Relaxed structures from a DFT study of the fcc Cu(111) / about 10 Å of melt-quenched Ti3SiN4 / fcc Cu(111) junction

They can include metastable forms and reference structures, such as a clean host or a free molecule. Learned potentials proposed many of the starting structures, and made any amorphous part.

The stack (Cu140N32Si8Ti24), relaxed in r2SCAN under constraints:
204
Lattice="8.7588 0 0 2.1897 8.8496 0 0 0 42" pbc="T T F"
Cu 2.92 0 6.5
Cu 7.299 0 6.5
Cu 0.73 1.264 6.5
Cu 5.109 1.264 6.5
Cu 2.92 2.528 6.5
Cu 7.299 2.528 6.5
Cu 5.109 3.793 6.5
Cu 9.489 3.793 6.5
Cu 2.92 5.057 6.5
Cu 7.299 5.057 6.5
Cu 5.109 6.321 6.5
Cu 9.489 6.321 6.5
Cu 2.92 7.585 6.5
Cu 7.299 7.585 6.5
Cu 1.46 0 8.564
Cu 5.839 0 8.564
Cu 3.65 1.264 8.564
Cu 8.029 1.264 8.564
Cu 1.46 2.528 8.564
Cu 5.839 2.528 8.564
Cu 3.65 3.793 8.564
Cu 8.029 3.793 8.564
Cu 1.46 5.057 8.564
Cu 5.839 5.057 8.564
Cu 3.65 6.321 8.564
Cu 8.029 6.321 8.564
Cu 5.839 7.585 8.564
Cu 10.219 7.585 8.564
Cu 0.016 0.003 10.614
Cu 2.19 1.275 10.586
Cu 6.593 1.279 10.609
Cu 4.382 2.539 10.598
Cu 8.751 2.557 10.639
Cu 2.174 3.827 10.635
Cu 8.741 5.061 10.645
Cu 2.185 6.315 10.627
Cu 6.551 6.315 10.635
Cu 4.379 7.561 10.6
Cu 8.771 7.587 10.636
Cu 6.599 8.846 10.591
Cu 6.569 3.793 10.654
Cu 4.369 5.06 10.666
Cu 0.735 1.296 12.644
Cu 5.138 1.279 12.617
Cu 2.898 2.566 12.606
Cu 5.138 8.817 12.55
Cu 7.335 0.021 12.676
Cu 5.104 3.778 12.708
Cu 7.262 5.063 12.733
Cu 9.503 6.302 12.698
Cu 2.919 7.552 12.65
Cu 7.303 7.552 12.671
Cu 7.295 2.509 12.764
Cu 9.482 3.811 12.766
Cu 2.915 5.087 12.803
Cu 5.084 6.315 12.803
Cu 3.614 1.266 14.497
Cu 3.712 8.822 14.522
Cu 5.854 0.007 14.637
Cu 3.63 3.755 14.75
Cu 10.245 7.622 14.701
Cu 1.502 2.472 14.779
Cu 5.8 2.47 14.831
Cu 7.986 3.797 14.76
Cu 8.158 6.268 14.754
Cu 5.832 7.631 14.793
Cu 8.092 1.257 14.868
Cu 5.77 5.053 14.872
Cu 1.499 4.973 14.956
Cu 3.62 6.393 15.067
Si 7.378 7.559 16.467
N 8.721 1.638 16.71
Ti 3.973 1.205 16.885
Si 6.149 4.001 16.884
N 5.597 2.366 17.04
Si 8.644 5.563 17.028
Ti 2.973 8.656 16.977
Ti 3.427 4.55 17.211
N 1.493 4.915 17.226
N 3.387 6.637 17.157
N 7.754 4.166 17.526
Ti 7.019 1.135 17.719
Ti 0.908 3.037 17.656
N 2.502 0.058 17.81
Ti 5.191 6.988 17.759
N 7.595 8.7 17.773
N 3.073 2.682 18.006
N 5.242 4.732 18.297
N 10.465 8.485 18.414
Ti 1.862 6.537 18.571
N 8.635 6.36 18.695
Ti 4.872 2.563 19.203
Ti 7.101 5.245 19.217
Ti 2.399 1.242 19.313
N 6.769 1.929 19.516
N 0.896 2.614 19.544
Ti 7.796 7.935 19.611
N 6.005 6.869 19.668
N 4.092 0.938 20.237
Ti 8.386 0.885 20.172
Ti 4.443 5.4 20.262
N 2.395 5.663 20.27
N 1.423 0.079 20.809
Ti 1.076 4.12 20.803
N 4.837 3.629 20.9
N 7.802 4.648 20.961
N 9.547 8.213 20.997
Ti 6.756 2.878 21.239
Ti 5.47 8.221 21.3
Ti 2.52 7.104 21.612
N 8.327 1.899 21.93
N 4.429 6.519 21.9
N 7.294 7.45 22.126
Ti 1.36 1.372 22.34
N 2.037 3.273 22.268
Si 8.544 8.663 22.297
Si 7.914 5.723 22.362
N 5.866 1.505 22.53
Ti 4.179 2.565 22.481
N 3.175 0.56 23.192
N 2.236 6.444 23.461
N 5.037 3.999 23.697
Ti 1.322 4.455 23.739
Ti 4.266 5.909 23.713
Ti 7.66 1.681 23.757
N 0.573 0.378 23.937
N 9.013 8.49 23.954
Ti 6.731 8.147 24.154
N 8.404 3.441 24.304
Ti 6.777 4.615 24.452
N 6.009 6.474 24.539
Si 10.525 7.796 24.487
Si 2.185 0.545 24.691
Si 3.666 3.617 24.874
Cu 8.91 3.173 26.234
Cu 2.465 1.964 26.462
Cu 6.764 6.809 26.484
Cu 8.945 8.178 26.47
Cu 0.22 0.622 26.576
Cu 4.621 0.577 26.58
Cu 2.343 4.463 26.578
Cu 4.555 5.564 26.606
Cu 8.948 5.666 26.577
Cu 2.384 6.959 26.566
Cu 4.633 8.156 26.575
Cu 6.808 1.838 26.657
Cu 4.696 3.06 26.793
Cu 6.778 4.34 26.901
Cu 0.955 1.874 28.546
Cu 7.538 0.539 28.648
Cu 3.139 0.615 28.648
Cu 9.671 4.357 28.589
Cu 5.327 6.904 28.63
Cu 7.513 8.147 28.583
Cu 5.347 1.817 28.74
Cu 3.115 3.119 28.682
Cu 7.548 3.058 28.74
Cu 3.116 5.66 28.658
Cu 7.523 5.674 28.718
Cu 9.708 6.902 28.65
Cu 3.17 8.175 28.657
Cu 5.301 4.39 28.801
Cu 1.676 0.588 30.711
Cu 6.066 0.557 30.722
Cu 3.861 1.846 30.746
Cu 8.261 1.812 30.73
Cu 1.657 3.1 30.708
Cu 8.245 4.375 30.733
Cu 1.663 5.623 30.709
Cu 3.874 6.898 30.732
Cu 8.251 6.912 30.733
Cu 10.451 8.145 30.72
Cu 6.063 8.173 30.702
Cu 6.063 3.099 30.768
Cu 3.839 4.375 30.755
Cu 6.056 5.657 30.762
Cu 0.217 0.579 32.79
Cu 4.596 0.579 32.79
Cu 2.406 1.844 32.79
Cu 6.786 1.844 32.79
Cu 4.596 3.108 32.79
Cu 8.975 3.108 32.79
Cu 2.406 4.372 32.79
Cu 6.786 4.372 32.79
Cu 4.596 5.636 32.79
Cu 8.975 5.636 32.79
Cu 2.406 6.9 32.79
Cu 6.786 6.9 32.79
Cu 4.596 8.165 32.79
Cu 8.975 8.165 32.79
Cu 3.136 0.579 34.854
Cu 7.516 0.579 34.854
Cu 0.946 1.844 34.854
Cu 5.326 1.844 34.854
Cu 3.136 3.108 34.854
Cu 7.516 3.108 34.854
Cu 5.326 4.372 34.854
Cu 9.705 4.372 34.854
Cu 3.136 5.636 34.854
Cu 7.516 5.636 34.854
Cu 5.326 6.9 34.854
Cu 9.705 6.9 34.854
Cu 3.136 8.165 34.854
Cu 7.516 8.165 34.854

The stack (Cu140N32Si8Ti24), relaxed in r2SCAN under constraints:
204
Lattice="8.7588 0 0 2.1897 8.8496 0 0 0 42" pbc="T T F"
Cu 2.92 0 6.5
Cu 7.299 0 6.5
Cu 0.73 1.264 6.5
Cu 5.109 1.264 6.5
Cu 2.92 2.528 6.5
Cu 7.299 2.528 6.5
Cu 5.109 3.793 6.5
Cu 9.489 3.793 6.5
Cu 2.92 5.057 6.5
Cu 7.299 5.057 6.5
Cu 5.109 6.321 6.5
Cu 9.489 6.321 6.5
Cu 2.92 7.585 6.5
Cu 7.299 7.585 6.5
Cu 1.46 0 8.564
Cu 5.839 0 8.564
Cu 3.65 1.264 8.564
Cu 8.029 1.264 8.564
Cu 1.46 2.528 8.564
Cu 5.839 2.528 8.564
Cu 3.65 3.793 8.564
Cu 8.029 3.793 8.564
Cu 1.46 5.057 8.564
Cu 5.839 5.057 8.564
Cu 3.65 6.321 8.564
Cu 8.029 6.321 8.564
Cu 5.839 7.585 8.564
Cu 10.219 7.585 8.564
Cu 0.003 0.011 10.605
Cu 4.382 0.01 10.616
Cu 2.197 1.269 10.614
Cu 6.577 1.278 10.609
Cu 4.382 2.548 10.619
Cu 8.76 2.54 10.624
Cu 2.18 3.81 10.622
Cu 6.558 3.794 10.646
Cu 4.38 5.061 10.646
Cu 8.744 5.055 10.624
Cu 2.183 6.325 10.632
Cu 6.567 6.321 10.628
Cu 4.387 7.581 10.614
Cu 8.757 7.594 10.615
Cu 5.124 1.28 12.645
Cu 2.918 7.598 12.647
Cu 7.308 0.012 12.664
Cu 0.74 1.269 12.67
Cu 7.313 2.532 12.71
Cu 2.925 2.557 12.65
Cu 9.477 3.813 12.702
Cu 7.264 5.046 12.714
Cu 2.924 5.051 12.727
Cu 5.116 6.325 12.717
Cu 9.461 6.31 12.667
Cu 7.294 7.582 12.678
Cu 5.101 8.834 12.666
Cu 5.083 3.799 12.759
Cu 3.638 1.252 14.631
Cu 5.853 0.045 14.696
Cu 1.522 2.587 14.674
Cu 3.642 6.413 14.735
Cu 10.213 7.554 14.669
Cu 1.47 0.038 14.796
Cu 8.067 1.217 14.8
Cu 5.834 2.541 14.76
Cu 8.059 3.867 14.82
Cu 1.514 5.097 14.804
Cu 7.999 6.271 14.756
Cu 5.824 7.609 14.819
Cu 5.771 5.09 14.854
Cu 3.656 3.732 15.018
Si 0.643 1.839 16.641
Si 7.174 2.593 16.602
Si 7.969 7.616 16.564
Ti 4.766 1.176 16.923
Ti 3.716 5.403 17.033
Ti 2.405 7.936 17.113
Si 2.547 3.134 17.163
Ti 9.184 5.402 17.274
N 9.387 7.409 17.682
N 6.738 8.15 17.79
N 0.836 0.698 17.933
N 6.446 1.648 17.982
N 2.174 4.649 18.122
N 3.842 7.022 18.126
N 5.156 4.714 18.185
Ti 6.505 6.148 18.241
N 3.43 1.999 18.289
Ti 4.755 8.764 18.47
N 8.119 5.091 18.842
Ti 5.304 3.037 19.04
Ti 8.542 8.777 18.997
Ti 8.158 2.069 19.225
Ti 4.03 5.723 19.748
Ti 9.838 4.76 19.961
N 7.966 0.316 20.246
Ti 2.888 2.191 20.233
N 1.086 2.798 20.224
N 5.889 6.533 20.193
N 6.808 2.968 20.346
N 2.472 0.189 20.407
N 5.143 0.334 20.436
N 4.186 3.702 20.596
Ti 7.128 4.963 20.671
N 2.514 5.974 20.934
Si 6.065 8.127 20.989
N 8.637 5.939 21.319
Ti 0.781 0.934 21.441
Ti 10.013 7.516 21.382
Ti 6.607 1.287 21.542
Si 4.909 3.77 22.142
N 6.293 4.738 22.519
N 2.818 8.139 22.585
N 6.222 7.881 22.712
N 8.796 8.396 22.74
N 2.193 1.625 22.808
N 8.211 1.907 22.806
N 5.225 2.203 22.872
Ti 2.914 6.174 23.038
Ti 7.922 6.449 23.01
N 3.853 4.446 23.33
Ti 4.661 8.541 23.668
N 9.947 6.299 23.834
Ti 5.248 0.506 23.914
Si 0.818 1.948 23.897
Ti 6.953 2.988 23.959
Ti 3.324 2.689 24.072
Ti 10.198 8.665 24.138
Ti 5.407 5.333 24.346
N 1.411 3.447 24.475
N 7.702 4.916 24.48
N 4.217 6.803 24.465
Si 9.425 4.972 24.82
N 3.558 0.771 24.962
N 6.71 1.232 24.99
Cu 1.302 0.65 26.298
Cu 3.606 6.949 26.339
Cu 7.947 1.91 26.421
Cu 5.703 3.276 26.502
Cu 5.858 8.244 26.452
Cu 5.87 0.58 26.645
Cu 3.606 1.905 26.616
Cu 1.418 3.211 26.554
Cu 3.612 4.435 26.648
Cu 7.846 4.478 26.566
Cu 7.981 6.972 26.636
Cu 10.212 8.147 26.73
Cu 10.166 5.723 26.832
Cu 5.753 5.775 26.83
Cu 4.307 8.253 28.485
Cu 4.339 0.65 28.639
Cu 8.715 0.697 28.604
Cu 2.109 1.904 28.584
Cu 6.507 1.941 28.611
Cu 8.676 3.183 28.556
Cu 4.311 3.15 28.664
Cu 2.129 4.403 28.722
Cu 6.495 4.435 28.708
Cu 4.258 5.731 28.706
Cu 8.649 5.704 28.729
Cu 2.164 6.98 28.74
Cu 6.502 7.035 28.693
Cu 8.715 8.243 28.716
Cu 2.846 0.651 30.67
Cu 7.245 0.67 30.714
Cu 0.664 1.929 30.697
Cu 5.05 1.912 30.724
Cu 2.849 3.157 30.737
Cu 7.238 3.176 30.719
Cu 5.022 4.44 30.72
Cu 9.403 4.43 30.728
Cu 7.202 5.724 30.747
Cu 5.022 6.993 30.714
Cu 9.419 6.975 30.743
Cu 2.864 8.266 30.709
Cu 2.834 5.698 30.764
Cu 7.228 8.25 30.75
Cu 1.384 0.661 32.784
Cu 5.763 0.661 32.784
Cu 3.574 1.925 32.784
Cu 7.953 1.925 32.784
Cu 1.384 3.189 32.784
Cu 5.763 3.189 32.784
Cu 3.574 4.454 32.784
Cu 7.953 4.454 32.784
Cu 5.763 5.718 32.784
Cu 10.143 5.718 32.784
Cu 3.574 6.982 32.784
Cu 7.953 6.982 32.784
Cu 5.763 8.246 32.784
Cu 10.143 8.246 32.784
Cu 4.303 0.661 34.848
Cu 8.683 0.661 34.848
Cu 2.114 1.925 34.848
Cu 6.493 1.925 34.848
Cu 4.303 3.189 34.848
Cu 8.683 3.189 34.848
Cu 2.114 4.454 34.848
Cu 6.493 4.454 34.848
Cu 4.303 5.718 34.848
Cu 8.683 5.718 34.848
Cu 2.114 6.982 34.848
Cu 6.493 6.982 34.848
Cu 4.303 8.246 34.848
Cu 8.683 8.246 34.848

The stack (Cu140N32Si8Ti24), relaxed in r2SCAN under constraints:
204
Lattice="8.7588 0 0 2.1897 8.8496 0 0 0 42" pbc="T T F"
Cu 2.92 0 6.5
Cu 7.299 0 6.5
Cu 0.73 1.264 6.5
Cu 5.109 1.264 6.5
Cu 2.92 2.528 6.5
Cu 7.299 2.528 6.5
Cu 5.109 3.793 6.5
Cu 9.489 3.793 6.5
Cu 2.92 5.057 6.5
Cu 7.299 5.057 6.5
Cu 5.109 6.321 6.5
Cu 9.489 6.321 6.5
Cu 2.92 7.585 6.5
Cu 7.299 7.585 6.5
Cu 1.46 0 8.564
Cu 5.839 0 8.564
Cu 3.65 1.264 8.564
Cu 8.029 1.264 8.564
Cu 1.46 2.528 8.564
Cu 5.839 2.528 8.564
Cu 3.65 3.793 8.564
Cu 8.029 3.793 8.564
Cu 1.46 5.057 8.564
Cu 5.839 5.057 8.564
Cu 3.65 6.321 8.564
Cu 8.029 6.321 8.564
Cu 5.839 7.585 8.564
Cu 10.219 7.585 8.564
Cu 4.367 0.019 10.626
Cu 8.752 0.012 10.642
Cu 2.191 1.265 10.619
Cu 6.556 1.272 10.643
Cu 4.382 2.534 10.638
Cu 8.766 2.555 10.611
Cu 2.197 3.808 10.642
Cu 6.572 3.8 10.586
Cu 4.371 5.081 10.614
Cu 8.767 5.07 10.607
Cu 2.193 6.343 10.622
Cu 6.562 6.334 10.623
Cu 4.372 7.607 10.647
Cu 8.756 7.598 10.602
Cu 0.733 1.31 12.649
Cu 5.123 3.818 12.626
Cu 7.305 5.037 12.639
Cu 2.916 0.015 12.746
Cu 2.904 2.518 12.683
Cu 7.305 2.559 12.66
Cu 9.486 3.838 12.711
Cu 2.92 5.111 12.7
Cu 5.106 6.341 12.708
Cu 9.496 6.348 12.659
Cu 2.902 7.596 12.743
Cu 7.289 7.628 12.651
Cu 9.459 8.842 12.708
Cu 5.078 1.263 12.751
Cu 8.055 6.345 14.55
Cu 8.063 1.31 14.627
Cu 3.667 3.816 14.614
Cu 1.42 0.065 14.703
Cu 5.826 2.566 14.688
Cu 5.852 4.997 14.706
Cu 1.453 2.642 14.774
Cu 1.472 5.141 14.788
Cu 5.868 7.669 14.79
Cu 5.83 0.119 14.89
Cu 3.53 1.317 14.937
Cu 8.068 3.784 14.882
Cu 3.707 6.408 14.875
Cu 10.171 7.615 14.871
N 6.738 6.239 15.939
Si 7.825 0.75 16.748
N 9.968 6.401 16.768
Ti 3.071 4.617 16.87
N 3.925 6.478 17.028
N 3.153 1.324 17.092
Ti 4.916 1.851 17.127
Ti 8.137 7.048 17.147
N 6.213 0.189 17.19
Si 8.66 3.612 17.172
Ti 5.736 5.667 17.467
Ti 4.804 8.388 17.5
N 4.642 3.843 17.69
Si 2.447 7.014 17.78
N 2.537 8.733 17.756
N 8.028 2.143 17.905
N 1.539 3.8 17.911
N 7.658 4.748 18.18
N 6.352 7.436 18.248
Ti 2.934 2.633 18.871
Si 8.845 1.074 19.019
N 4.829 1.86 19.186
Ti 6.162 3.494 19.16
Ti 9.407 5.214 19.194
Ti 5.717 0.071 19.311
N 2.389 6.265 19.334
N 8.675 7.033 19.364
N 1.55 1.355 19.894
N 5.471 5.206 19.935
N 7.63 0.505 20.046
Ti 6.848 6.588 20.042
Si 4.596 8.553 20.137
Ti 3.696 5.418 20.594
N 3.025 3.609 20.687
Ti 10.203 7.509 20.743
N 6.303 8.553 20.701
N 6.297 2.899 21.047
Ti 4.504 1.945 21.238
N 3.632 7.636 21.278
Ti 1.473 2.564 21.531
Ti 7.242 1.3 21.811
Si 8.987 5.192 21.777
Ti 6.082 4.558 21.989
N 7.341 6.097 21.994
Ti 7.51 8.129 22.319
N 9.66 8.252 22.53
N 4.316 5.404 22.606
N 2.837 1.942 22.657
N 5.45 1.201 22.929
N 8.758 1.956 22.893
Si 4.18 7.145 22.877
Ti 3.261 3.875 23.421
N 5.684 7.807 23.44
Ti 9.978 6.596 23.759
Ti 8.869 3.683 23.919
N 6.931 4.248 23.93
Ti 3.752 0.902 23.951
Ti 8.583 0.349 24.089
Ti 6.826 6.251 24.125
N 2.98 7.478 24.06
Ti 5.961 2.592 24.267
N 1.794 4.684 24.432
N 4.138 2.811 24.871
Si 8.37 8.22 24.938
Cu 3.167 6.995 26.021
Cu 7.302 4.293 26.218
Cu 2.933 4.446 26.187
Cu 9.477 5.563 26.2
Cu 7.441 1.732 26.282
Cu 3.018 1.863 26.364
Cu 9.507 3.038 26.433
Cu 5.309 8.196 26.372
Cu 0.942 0.619 26.497
Cu 5.222 5.684 26.477
Cu 5.219 0.625 26.561
Cu 5.104 3.189 26.598
Cu 7.43 6.845 26.586
Cu 9.817 8.054 26.628
Cu 2.299 5.748 28.239
Cu 6.689 3.11 28.429
Cu 2.304 3.187 28.407
Cu 8.857 4.423 28.396
Cu 4.485 6.971 28.425
Cu 2.374 0.648 28.485
Cu 6.717 0.599 28.534
Cu 8.876 1.876 28.524
Cu 4.417 4.447 28.516
Cu 6.663 5.61 28.519
Cu 4.495 1.883 28.575
Cu 8.889 6.906 28.568
Cu 2.384 8.221 28.562
Cu 6.7 8.187 28.566
Cu 1.593 1.917 30.536
Cu 8.146 3.181 30.526
Cu 5.939 4.405 30.548
Cu 1.58 4.455 30.481
Cu 3.748 5.712 30.523
Cu 5.944 6.932 30.55
Cu 3.776 0.635 30.594
Cu 8.162 0.637 30.582
Cu 5.974 1.899 30.574
Cu 3.75 3.172 30.569
Cu 8.14 5.672 30.568
Cu 10.355 6.953 30.556
Cu 3.8 8.235 30.562
Cu 8.159 8.213 30.589
Cu 0.849 0.64 32.614
Cu 5.229 0.64 32.614
Cu 3.039 1.904 32.614
Cu 7.419 1.904 32.614
Cu 0.849 3.168 32.614
Cu 5.229 3.168 32.614
Cu 3.039 4.432 32.614
Cu 7.419 4.432 32.614
Cu 5.229 5.697 32.614
Cu 9.608 5.697 32.614
Cu 3.039 6.961 32.614
Cu 7.419 6.961 32.614
Cu 5.229 8.225 32.614
Cu 9.608 8.225 32.614
Cu 2.309 0.64 34.678
Cu 6.689 0.64 34.678
Cu 4.499 1.904 34.678
Cu 8.878 1.904 34.678
Cu 2.309 3.168 34.678
Cu 6.689 3.168 34.678
Cu 4.499 4.432 34.678
Cu 8.878 4.432 34.678
Cu 2.309 5.697 34.678
Cu 6.689 5.697 34.678
Cu 4.499 6.961 34.678
Cu 8.878 6.961 34.678
Cu 2.309 8.225 34.678
Cu 6.689 8.225 34.678

One of the parted halves (Cu70N32Si8Ti24), relaxed in r2SCAN with the first 28 atoms held:
134
Lattice="8.7588 0 0 2.1897 8.8496 0 0 0 42" pbc="T T F"
Cu 2.92 0 6.5
Cu 7.299 0 6.5
Cu 0.73 1.264 6.5
Cu 5.109 1.264 6.5
Cu 2.92 2.528 6.5
Cu 7.299 2.528 6.5
Cu 5.109 3.793 6.5
Cu 9.489 3.793 6.5
Cu 2.92 5.057 6.5
Cu 7.299 5.057 6.5
Cu 5.109 6.321 6.5
Cu 9.489 6.321 6.5
Cu 2.92 7.585 6.5
Cu 7.299 7.585 6.5
Cu 1.46 0 8.564
Cu 5.839 0 8.564
Cu 3.65 1.264 8.564
Cu 8.029 1.264 8.564
Cu 1.46 2.528 8.564
Cu 5.839 2.528 8.564
Cu 3.65 3.793 8.564
Cu 8.029 3.793 8.564
Cu 1.46 5.057 8.564
Cu 5.839 5.057 8.564
Cu 3.65 6.321 8.564
Cu 8.029 6.321 8.564
Cu 5.839 7.585 8.564
Cu 10.219 7.585 8.564
Cu 0.004 0.01 10.606
Cu 4.382 0.013 10.621
Cu 2.197 1.267 10.615
Cu 6.576 1.279 10.613
Cu 4.382 2.548 10.618
Cu 8.76 2.537 10.622
Cu 2.182 3.805 10.617
Cu 6.563 3.793 10.645
Cu 4.387 5.062 10.642
Cu 8.747 5.057 10.621
Cu 2.186 6.325 10.628
Cu 6.569 6.32 10.628
Cu 4.389 7.583 10.617
Cu 8.757 7.595 10.615
Cu 7.308 0.012 12.664
Cu 0.741 1.268 12.672
Cu 5.121 1.29 12.655
Cu 2.927 2.548 12.652
Cu 7.318 2.53 12.715
Cu 9.476 3.807 12.689
Cu 2.935 5.043 12.703
Cu 7.272 5.047 12.715
Cu 5.115 6.327 12.715
Cu 9.462 6.314 12.661
Cu 2.915 7.594 12.65
Cu 7.291 7.584 12.676
Cu 5.101 8.837 12.679
Cu 5.099 3.793 12.756
Cu 5.842 0.061 14.681
Cu 3.641 1.247 14.661
Cu 1.523 2.601 14.679
Cu 1.517 5.087 14.741
Cu 3.624 6.391 14.733
Cu 10.202 7.554 14.677
Cu 1.458 0.028 14.794
Cu 8.072 1.216 14.8
Cu 5.879 2.55 14.793
Cu 8.069 3.874 14.833
Cu 5.78 5.095 14.836
Cu 7.992 6.281 14.759
Cu 5.814 7.605 14.822
Cu 3.686 3.712 14.968
Si 8.057 7.653 16.55
Si 0.717 1.714 16.634
Si 7.275 2.582 16.642
Ti 4.837 1.199 16.95
Ti 3.863 5.31 17.006
Si 2.61 3.034 17.137
Ti 2.575 7.855 17.124
Ti 9.255 5.435 17.201
N 9.499 7.436 17.611
N 6.848 8.168 17.803
N 2.223 4.59 17.944
N 0.95 0.616 17.965
N 6.498 1.637 18.009
N 4.124 6.959 18.018
N 5.265 4.65 18.236
Ti 6.557 6.181 18.215
N 3.495 1.974 18.349
Ti 4.893 8.768 18.529
N 8.235 5.174 18.823
Ti 8.601 8.753 19.026
Ti 5.347 3.01 19.128
Ti 8.232 2.022 19.222
Ti 4.209 5.734 19.739
Ti 1.192 4.773 19.842
N 8.032 0.286 20.246
N 1.155 2.759 20.166
N 6.03 6.526 20.226
N 6.905 2.991 20.333
N 2.499 6.175 20.343
Ti 2.925 2.172 20.363
N 2.546 0.138 20.475
N 5.194 0.299 20.494
N 4.204 3.791 20.645
Ti 7.312 4.971 20.653
Si 6.134 8.078 21.075
Ti 10.205 7.427 21.347
Ti 0.811 0.895 21.447
N 8.882 5.816 21.44
Ti 6.667 1.279 21.541
Si 4.945 3.935 22.183
N 6.406 4.795 22.429
N 2.245 1.79 22.697
N 8.27 1.935 22.745
N 2.9 8.003 22.669
N 6.229 7.73 22.845
N 8.853 8.449 22.753
N 5.269 2.341 22.891
Ti 8.175 6.54 23.082
N 4.001 4.697 23.428
Ti 2.973 6.354 23.755
Ti 4.682 8.678 23.791
Si 0.87 2.02 23.878
Ti 3.317 2.725 23.933
Ti 7.022 2.977 23.913
Ti 5.285 0.673 23.955
Ti 5.775 5.891 23.974
Ti 7.997 0.101 24.051
N 9.889 6.426 24.478
N 1.379 3.492 24.622
N 7.563 4.913 24.673
N 3.62 1.066 24.822
Si 9.241 4.897 24.81
N 4.348 7.052 24.782
N 6.745 1.343 24.948

One of the parted halves (Cu70), relaxed in r2SCAN with the first 28 atoms held:
70
Lattice="8.7588 0 0 2.1897 8.8496 0 0 0 42" pbc="T T F"
Cu 1.384 0.661 32.784
Cu 5.763 0.661 32.784
Cu 3.574 1.925 32.784
Cu 7.953 1.925 32.784
Cu 1.384 3.189 32.784
Cu 5.763 3.189 32.784
Cu 3.574 4.454 32.784
Cu 7.953 4.454 32.784
Cu 5.763 5.718 32.784
Cu 10.143 5.718 32.784
Cu 3.574 6.982 32.784
Cu 7.953 6.982 32.784
Cu 5.763 8.246 32.784
Cu 10.143 8.246 32.784
Cu 4.303 0.661 34.848
Cu 8.683 0.661 34.848
Cu 2.114 1.925 34.848
Cu 6.493 1.925 34.848
Cu 4.303 3.189 34.848
Cu 8.683 3.189 34.848
Cu 2.114 4.454 34.848
Cu 6.493 4.454 34.848
Cu 4.303 5.718 34.848
Cu 8.683 5.718 34.848
Cu 2.114 6.982 34.848
Cu 6.493 6.982 34.848
Cu 4.303 8.246 34.848
Cu 8.683 8.246 34.848
Cu 1.385 0.645 26.625
Cu 5.764 0.645 26.623
Cu 3.574 1.909 26.623
Cu 7.954 1.909 26.624
Cu 1.384 3.173 26.623
Cu 5.764 3.173 26.623
Cu 3.574 4.437 26.623
Cu 7.954 4.437 26.623
Cu 5.764 5.701 26.623
Cu 10.143 5.702 26.622
Cu 3.574 6.966 26.624
Cu 7.954 6.966 26.623
Cu 5.764 8.23 26.624
Cu 10.143 8.23 26.623
Cu 4.306 0.652 28.666
Cu 8.686 0.652 28.666
Cu 2.117 1.917 28.666
Cu 6.496 1.916 28.666
Cu 4.307 3.181 28.666
Cu 8.686 3.181 28.666
Cu 2.117 4.445 28.665
Cu 6.496 4.445 28.665
Cu 4.307 5.709 28.666
Cu 8.686 5.709 28.665
Cu 2.117 6.973 28.665
Cu 6.496 6.973 28.666
Cu 4.307 8.237 28.666
Cu 8.686 8.237 28.665
Cu 2.845 0.657 30.725
Cu 7.224 0.656 30.725
Cu 0.655 1.921 30.725
Cu 5.035 1.921 30.725
Cu 2.845 3.185 30.725
Cu 7.224 3.185 30.725
Cu 5.035 4.449 30.725
Cu 9.414 4.449 30.725
Cu 2.845 5.713 30.725
Cu 7.225 5.713 30.725
Cu 5.035 6.978 30.725
Cu 9.414 6.978 30.725
Cu 2.845 8.242 30.725
Cu 7.225 8.242 30.725
